Relaxed structures from a DFT study of Zr substituting for Ni at the Σ5 (310)[001] symmetric tilt grain boundary in CsCl-type NiAl

They can include metastable forms and reference structures, such as a clean host or a free molecule. Learned potentials proposed many of the starting structures, and made any amorphous part.

A slab (Al84Ni83Zr), relaxed in r2SCAN with the first 24 atoms held:
168
Lattice="8.5913 0 0 0 9.056 0 0 0 38.56" pbc="T T F"
Al 1.433 8.987 15.665
Al 4.297 8.987 15.665
Al 7.16 8.987 15.665
Al 1.433 2.622 16.239
Al 4.297 2.622 16.239
Al 7.16 2.622 16.239
Ni 0.001 7.125 16.329
Ni 2.865 7.125 16.329
Ni 5.728 7.125 16.329
Ni 0.001 0.925 17.533
Ni 2.865 0.925 17.533
Ni 5.728 0.925 17.533
Al 1.433 5.325 17.505
Al 4.297 5.325 17.505
Al 7.16 5.325 17.505
Ni 0.001 7.131 18.692
Ni 2.865 7.131 18.692
Ni 5.728 7.131 18.692
Al 1.433 2.632 18.786
Al 4.297 2.632 18.786
Al 7.16 2.632 18.786
Al 1.433 8.985 19.389
Al 4.297 8.985 19.389
Al 7.16 8.985 19.389
Al 1.434 8.825 6.5
Al 4.298 8.825 6.5
Al 7.162 8.825 6.5
Ni 0.001 4.575 6.643
Ni 2.865 4.575 6.643
Ni 5.729 4.575 6.643
Al 1.434 2.725 7.248
Al 4.297 2.725 7.248
Al 7.161 2.725 7.248
Ni 0.002 7.136 7.399
Ni 2.866 7.136 7.399
Ni 5.73 7.136 7.399
Ni 0.002 0.878 8.125
Ni 2.866 0.877 8.125
Ni 5.73 0.878 8.125
Al 1.434 5.374 8.338
Al 4.298 5.374 8.338
Al 7.161 5.374 8.338
Ni 0.002 3.506 9.209
Ni 2.866 3.506 9.208
Ni 5.729 3.506 9.208
Al 1.434 8.079 9.167
Al 4.298 8.079 9.167
Al 7.162 8.079 9.167
Al 1.434 1.692 10.019
Al 4.298 1.692 10.019
Al 7.162 1.692 10.019
Ni 0.002 6.283 10.15
Ni 2.866 6.284 10.15
Ni 5.729 6.284 10.15
Al 1.434 4.437 10.986
Al 4.298 4.437 10.986
Al 7.161 4.437 10.986
Ni 0.002 8.957 10.995
Ni 2.866 8.958 10.995
Ni 5.729 8.958 10.995
Ni 0.002 2.599 11.845
Ni 2.866 2.599 11.844
Ni 5.73 2.599 11.844
Al 1.434 7.18 11.936
Al 4.297 7.18 11.936
Al 7.161 7.18 11.936
Al 1.433 0.805 12.777
Al 4.297 0.805 12.777
Al 7.161 0.805 12.777
Ni 0.002 5.354 12.795
Ni 2.865 5.354 12.795
Ni 5.729 5.354 12.795
Al 1.434 3.539 13.663
Al 4.297 3.539 13.663
Al 7.161 3.539 13.663
Ni 0.002 8.096 13.777
Ni 2.866 8.096 13.777
Ni 5.729 8.096 13.777
Ni 0.001 1.693 14.533
Ni 2.865 1.693 14.533
Ni 5.729 1.693 14.532
Al 1.433 6.258 14.604
Al 4.297 6.258 14.604
Al 7.161 6.258 14.604
Ni 0.001 4.486 15.504
Ni 2.865 4.486 15.505
Ni 5.729 4.486 15.504
Ni 0.002 4.506 19.499
Ni 2.866 4.505 19.5
Ni 5.729 4.505 19.5
Al 1.434 6.268 20.427
Al 4.297 6.269 20.428
Al 7.161 6.269 20.428
Ni 0.001 1.698 20.485
Ni 2.865 1.699 20.485
Ni 5.729 1.699 20.486
Al 1.433 3.561 21.348
Al 4.298 3.561 21.348
Al 7.162 3.561 21.348
Ni 0.002 8.09 21.269
Ni 2.865 8.092 21.274
Ni 5.73 8.091 21.274
Ni 0.003 5.37 22.238
Ni 2.866 5.368 22.238
Ni 5.73 5.368 22.238
Al 1.432 0.816 22.252
Al 4.298 0.816 22.251
Al 7.163 0.816 22.252
Al 1.434 7.181 23.127
Al 4.298 7.181 23.126
Al 7.162 7.181 23.127
Ni 0.003 2.644 23.157
Ni 2.866 2.642 23.153
Ni 5.731 2.642 23.153
Al 1.436 4.461 24.052
Al 4.298 4.46 24.052
Al 7.162 4.46 24.052
Ni 0.003 8.975 24.054
Ni 2.864 8.977 24.051
Ni 5.733 8.977 24.051
Al 4.299 1.739 24.948
Al 1.431 1.74 24.952
Al 7.167 1.74 24.952
Ni 0.003 6.269 24.955
Ni 2.869 6.269 24.956
Ni 5.728 6.269 24.956
Al 4.3 8.078 25.849
Ni 2.868 3.547 25.86
Ni 5.73 3.546 25.86
Ni 0.004 3.556 25.862
Al 1.434 8.076 25.857
Al 7.165 8.076 25.857
Ni 5.735 0.857 26.749
Ni 0.004 0.858 26.776
Ni 2.864 0.857 26.75
Al 1.447 5.349 26.782
Al 4.3 5.345 26.788
Al 7.153 5.35 26.781
Ni 0.004 7.138 27.645
Ni 2.877 7.151 27.642
Ni 5.723 7.151 27.643
Al 1.438 2.668 27.68
Al 4.3 2.663 27.677
Al 7.162 2.668 27.68
Al 1.442 8.976 28.53
Al 4.3 8.989 28.517
Al 7.158 8.976 28.53
Ni 0.004 4.478 28.599
Ni 2.885 4.454 28.669
Ni 5.716 4.454 28.668
Ni 0.005 1.713 29.439
Ni 2.877 1.721 29.424
Ni 5.724 1.721 29.424
Al 1.454 6.283 29.538
Al 7.147 6.283 29.539
Al 4.3 6.273 29.56
Ni 0.005 8.079 30.206
Ni 2.897 8.12 30.225
Ni 5.704 8.12 30.224
Al 1.414 3.538 30.415
Al 7.187 3.538 30.414
Al 4.301 3.505 30.504
Al 1.421 0.638 31.303
Al 7.18 0.637 31.303
Al 4.301 0.725 31.338
Ni 2.744 2.443 32.018
Ni 5.858 2.443 32.018
Zr 0.004 2.646 32.658

A slab (Al84Ni83Zr, net moment 1.6 μB), relaxed in r2SCAN with the first 24 atoms held:
168
Lattice="8.5913 0 0 0 9.056 0 0 0 38.56" pbc="T T F"
Al 1.433 8.987 15.665
Al 4.297 8.987 15.665
Al 7.16 8.987 15.665
Al 1.433 2.622 16.239
Al 4.297 2.622 16.239
Al 7.16 2.622 16.239
Ni 0.001 7.125 16.329
Ni 2.865 7.125 16.329
Ni 5.728 7.125 16.329
Ni 0.001 0.925 17.533
Ni 2.865 0.925 17.533
Ni 5.728 0.925 17.533
Al 1.433 5.325 17.505
Al 4.297 5.325 17.505
Al 7.16 5.325 17.505
Ni 0.001 7.131 18.692
Ni 2.865 7.131 18.692
Ni 5.728 7.131 18.692
Al 1.433 2.632 18.786
Al 4.297 2.632 18.786
Al 7.16 2.632 18.786
Al 1.433 8.985 19.389
Al 4.297 8.985 19.389
Al 7.16 8.985 19.389
Al 1.52 0.039 6.426
Al 7.076 0.038 6.426
Zr 0.003 6.805 6.527
Al 4.298 8.888 6.491
Ni 2.761 4.632 6.602
Ni 5.835 4.633 6.602
Ni 0.004 4.394 6.723
Al 4.299 2.813 7.243
Al 1.532 2.707 7.32
Al 7.064 2.708 7.319
Ni 2.824 7.193 7.288
Ni 5.772 7.193 7.288
Ni 0.003 0.917 8.144
Ni 2.929 0.907 8.179
Ni 5.667 0.907 8.178
Al 4.298 5.422 8.25
Al 1.49 5.332 8.404
Al 7.106 5.331 8.404
Al 1.416 8.073 9.06
Al 4.298 8.064 9.132
Al 7.181 8.072 9.06
Ni 0.002 3.487 9.218
Ni 2.914 3.527 9.258
Ni 5.682 3.526 9.258
Al 1.448 1.701 10.035
Al 7.148 1.701 10.034
Al 4.298 1.694 10.07
Ni 0.003 6.3 10.091
Ni 2.888 6.289 10.161
Ni 5.706 6.289 10.161
Ni 0.001 8.952 10.924
Al 1.434 4.446 11.005
Al 7.161 4.446 11.005
Al 4.297 4.46 11.02
Ni 2.853 8.936 10.959
Ni 5.743 8.935 10.959
Ni 0.002 2.607 11.836
Ni 2.866 2.606 11.867
Ni 5.73 2.606 11.867
Al 1.426 7.182 11.917
Al 4.297 7.189 11.945
Al 7.169 7.182 11.917
Al 1.426 0.798 12.758
Al 4.297 0.795 12.764
Al 7.168 0.798 12.758
Ni 0.002 5.371 12.794
Ni 2.86 5.368 12.814
Ni 5.735 5.368 12.814
Al 1.428 3.543 13.67
Al 4.297 3.544 13.676
Al 7.167 3.543 13.67
Ni 0.002 8.095 13.772
Ni 2.859 8.097 13.77
Ni 5.736 8.097 13.77
Ni 0.001 1.687 14.525
Ni 2.862 1.688 14.525
Ni 5.732 1.689 14.524
Al 1.43 6.263 14.607
Al 4.297 6.265 14.611
Al 7.164 6.263 14.607
Ni 0.001 4.488 15.518
Ni 2.863 4.49 15.507
Ni 5.731 4.49 15.506
Ni 0.002 4.506 19.5
Ni 2.865 4.506 19.5
Ni 5.729 4.506 19.5
Al 1.433 6.271 20.427
Al 4.297 6.27 20.428
Al 7.161 6.271 20.427
Ni 0.001 1.699 20.487
Ni 2.865 1.699 20.488
Ni 5.729 1.699 20.489
Al 1.433 3.563 21.346
Al 4.297 3.563 21.346
Al 7.161 3.563 21.346
Ni 0.002 8.091 21.275
Ni 2.865 8.091 21.275
Ni 5.729 8.091 21.275
Ni 0.002 5.371 22.235
Ni 2.865 5.371 22.235
Ni 5.73 5.371 22.235
Al 1.433 0.814 22.254
Al 4.297 0.814 22.255
Al 7.161 0.814 22.254
Ni 0.003 2.645 23.15
Ni 2.866 2.644 23.149
Ni 5.73 2.644 23.149
Al 1.434 7.18 23.131
Al 4.298 7.18 23.131
Al 7.162 7.18 23.131
Al 1.435 4.463 24.049
Al 4.298 4.463 24.048
Al 7.162 4.463 24.049
Ni 0.003 8.975 24.059
Ni 2.866 8.975 24.059
Ni 5.73 8.975 24.059
Al 1.435 1.743 24.945
Al 4.299 1.743 24.946
Al 7.162 1.743 24.945
Ni 0.003 6.265 24.962
Ni 2.867 6.265 24.961
Ni 5.731 6.265 24.961
Ni 0.003 3.556 25.851
Ni 2.867 3.556 25.851
Ni 5.73 3.556 25.851
Al 1.435 8.072 25.861
Al 4.299 8.072 25.861
Al 7.163 8.072 25.861
Ni 0.003 0.859 26.746
Ni 2.867 0.859 26.746
Ni 5.731 0.859 26.746
Al 1.435 5.347 26.796
Al 4.299 5.347 26.796
Al 7.163 5.347 26.796
Al 1.436 2.677 27.666
Al 4.3 2.677 27.666
Al 7.163 2.677 27.666
Ni 0.004 7.143 27.661
Ni 2.868 7.143 27.661
Ni 5.731 7.143 27.661
Al 1.436 8.982 28.52
Al 4.3 8.982 28.52
Al 7.163 8.982 28.52
Ni 0.004 4.466 28.676
Ni 2.868 4.467 28.676
Ni 5.732 4.467 28.676
Ni 0.004 1.724 29.398
Ni 2.868 1.724 29.398
Ni 5.731 1.724 29.398
Al 1.436 6.288 29.569
Al 4.3 6.288 29.569
Al 7.163 6.288 29.569
Ni 0.004 8.129 30.23
Ni 2.868 8.129 30.23
Ni 5.731 8.129 30.23
Al 1.436 3.506 30.442
Al 4.3 3.506 30.442
Al 7.163 3.506 30.442
Al 1.436 0.707 31.291
Al 4.3 0.707 31.291
Al 7.164 0.707 31.291
Ni 0.004 2.457 32.029
Ni 2.868 2.457 32.029
Ni 5.732 2.457 32.029

A slab (Al84Ni83Zr, net moment 1.8 μB), relaxed in r2SCAN with the first 24 atoms held:
168
Lattice="8.5913 0 0 0 9.056 0 0 0 38.56" pbc="T T F"
Al 1.433 8.987 15.665
Al 4.297 8.987 15.665
Al 7.16 8.987 15.665
Al 1.433 2.622 16.239
Al 4.297 2.622 16.239
Al 7.16 2.622 16.239
Ni 0.001 7.125 16.329
Ni 2.865 7.125 16.329
Ni 5.728 7.125 16.329
Ni 0.001 0.925 17.533
Ni 2.865 0.925 17.533
Ni 5.728 0.925 17.533
Al 1.433 5.325 17.505
Al 4.297 5.325 17.505
Al 7.16 5.325 17.505
Ni 0.001 7.131 18.692
Ni 2.865 7.131 18.692
Ni 5.728 7.131 18.692
Al 1.433 2.632 18.786
Al 4.297 2.632 18.786
Al 7.16 2.632 18.786
Al 1.433 8.985 19.389
Al 4.297 8.985 19.389
Al 7.16 8.985 19.389
Zr 7.162 6.125 5.453
Al 1.426 8.831 6.491
Al 4.307 8.831 6.492
Al 7.162 8.91 6.464
Ni 2.867 4.513 6.635
Ni 5.743 4.534 6.648
Ni 8.579 4.534 6.647
Al 1.438 2.674 7.251
Al 4.294 2.673 7.25
Al 7.162 2.682 7.257
Ni 0.007 7.101 7.32
Ni 5.727 7.102 7.321
Ni 2.866 7.152 7.41
Ni 2.866 0.846 8.124
Ni 0.009 0.847 8.159
Ni 5.724 0.847 8.159
Al 1.439 5.37 8.326
Al 4.293 5.371 8.327
Al 7.162 5.361 8.372
Al 7.162 8.06 9.143
Ni 0.013 3.508 9.22
Ni 2.866 3.503 9.204
Ni 5.719 3.508 9.219
Al 1.44 8.071 9.177
Al 4.292 8.071 9.177
Al 1.441 1.686 10.022
Al 4.291 1.686 10.022
Al 7.162 1.694 10.024
Ni 2.866 6.275 10.147
Ni 0.005 6.275 10.165
Ni 5.726 6.276 10.165
Al 1.436 4.436 10.989
Al 4.295 4.435 10.989
Al 7.161 4.434 10.998
Ni 2.865 8.954 11.001
Ni 5.734 8.952 10.98
Ni 8.589 8.952 10.98
Ni 0.006 2.603 11.836
Ni 2.865 2.598 11.839
Ni 5.726 2.603 11.836
Al 1.437 7.181 11.941
Al 4.294 7.181 11.941
Al 7.161 7.179 11.939
Al 1.431 0.803 12.775
Al 4.299 0.803 12.775
Al 7.161 0.807 12.772
Ni 2.865 5.35 12.795
Ni 0.004 5.359 12.799
Ni 5.727 5.358 12.798
Al 1.434 3.538 13.665
Al 4.297 3.538 13.664
Al 7.161 3.538 13.662
Ni -0.001 8.096 13.776
Ni 2.866 8.099 13.78
Ni 5.731 8.097 13.776
Ni 0.001 1.691 14.53
Ni 2.865 1.693 14.534
Ni 5.729 1.692 14.53
Al 1.435 6.26 14.606
Al 4.295 6.26 14.605
Al 7.16 6.259 14.607
Ni 0.001 4.487 15.501
Ni 2.865 4.485 15.507
Ni 5.728 4.486 15.499
Ni 0.001 4.507 19.501
Ni 2.866 4.505 19.499
Ni 5.729 4.506 19.5
Al 1.434 6.269 20.428
Al 4.297 6.27 20.427
Al 7.16 6.27 20.428
Ni 0.001 1.7 20.488
Ni 2.865 1.699 20.487
Ni 5.728 1.699 20.488
Al 1.435 3.563 21.347
Al 4.298 3.561 21.348
Al 7.16 3.563 21.348
Ni 0.001 8.089 21.271
Ni 2.866 8.091 21.272
Ni 5.729 8.092 21.273
Ni 0.003 5.372 22.242
Ni 2.869 5.37 22.238
Ni 5.727 5.37 22.236
Al 1.432 0.814 22.252
Al 4.297 0.815 22.254
Al 7.163 0.814 22.253
Ni 0.003 2.643 23.148
Al 1.437 7.182 23.127
Al 4.298 7.183 23.129
Al 7.16 7.182 23.128
Ni 2.866 2.639 23.154
Ni 5.73 2.639 23.155
Al 1.437 4.461 24.047
Al 7.159 4.461 24.047
Al 4.298 4.459 24.051
Ni 0.003 8.973 24.057
Ni 2.862 8.98 24.055
Ni 5.734 8.98 24.055
Al 1.425 1.738 24.951
Al 4.298 1.737 24.956
Al 7.173 1.738 24.951
Ni 0.003 6.263 24.951
Ni 2.869 6.266 24.96
Ni 5.728 6.266 24.959
Ni 0.003 3.559 25.838
Al 4.3 8.083 25.846
Ni 2.861 3.548 25.851
Ni 5.736 3.548 25.852
Al 1.435 8.072 25.857
Al 7.163 8.072 25.857
Ni 0.003 0.841 26.788
Ni 2.836 0.861 26.753
Ni 5.762 0.862 26.753
Al 1.44 5.344 26.792
Al 4.3 5.341 26.793
Al 7.158 5.344 26.791
Ni 0.004 7.128 27.636
Ni 2.881 7.152 27.64
Ni 5.719 7.152 27.641
Al 1.422 2.693 27.672
Al 4.3 2.666 27.664
Al 7.178 2.694 27.672
Al 4.3 9.008 28.468
Al 1.399 8.939 28.57
Al 7.2 8.939 28.57
Ni 2.875 4.445 28.673
Ni 5.725 4.444 28.673
Ni 0.003 4.556 28.73
Ni 0.004 1.741 29.393
Ni 2.848 1.708 29.392
Ni 5.752 1.708 29.392
Al 1.464 6.345 29.535
Al 7.136 6.346 29.535
Al 4.3 6.241 29.573
Ni 2.955 8.121 30.184
Ni 5.644 8.121 30.184
Al 1.423 3.531 30.449
Al 4.3 3.458 30.45
Al 7.177 3.531 30.45
Al 1.442 0.594 31.213
Al 7.158 0.595 31.213
Al 4.3 0.692 31.305
Ni 0.005 2.301 31.951
Ni 2.807 2.401 31.999
Ni 5.792 2.401 31.999
